Relaxed surfaces of Bi2TeO6 (Cmce)

Miller indices refer to the conventional cell with roughly a = 5.4 Å, b = 16.6 Å, c = 5.4 Å. A slab's termination, or an adsorbate's site, needn't be the most stable one. Unless it was free, the lattice is the bulk crystal's, which may come from another functional.

A (130) slab (12 Bi, 36 O and 6 Te atoms), relaxed in r2SCAN with the first 20 atoms held:
54
Lattice="5.3858 0 0 0 11.6066 0 0 0 27.4025" pbc="T T F"
O 4.967 6.548 11.833
O 1.346 8.461 11.812
O 2.274 11.041 12.438
O 4.039 9.128 12.459
Bi 5.315 3.914 13.031
O 1.346 2.033 13.082
O 4.039 2.074 13.123
Te 0 7.857 13.103
Bi 0.07 0.193 13.175
O 1.346 6.586 13.746
O 3.112 4.673 13.767
O 4.039 7.253 14.393
O 0.419 9.166 14.372
O 1.346 0.158 15.016
Bi 2.763 2.039 14.964
Te 2.693 5.982 15.036
O 4.039 0.199 15.056
Bi 2.623 9.925 15.108
O 4.967 2.798 15.7
O 1.346 4.711 15.679
O 4.598 7.408 7.108
Bi 2.765 6.501 7.306
O 1.858 8.386 7.59
Bi 2.551 10.7 7.607
O 0.953 0.646 7.828
O 4.707 10.138 8.218
O 3.615 0.898 8.58
Bi 0.095 8.005 8.907
O 3.845 5.712 9.125
O 1.245 5.939 9.144
Te 5.198 0.116 9.205
Bi 0.028 4.144 9.364
O 1.649 10.494 9.683
O 3.172 8.294 10.051
O 0.346 1.405 10.461
O 4.263 10.907 10.724
O 1.432 3.94 11.05
Bi 2.755 5.981 10.982
O 4.128 3.976 11.125
Te 2.751 9.71 11.184
Bi 2.594 2.064 11.254
O 2.214 7.398 16.153
O 4.028 5.436 16.286
Bi 0.09 8.083 16.713
O 4.119 9.793 16.788
O 1.332 9.796 16.895
Bi 5.332 11.556 16.861
Te 5.356 4.198 16.963
O 3.081 0.89 17.653
O 1.088 2.694 17.767
O 0.518 5.415 18.164
O 3.897 3.645 18.305
Te 2.666 2.324 18.7
O 2.409 2.078 20.434
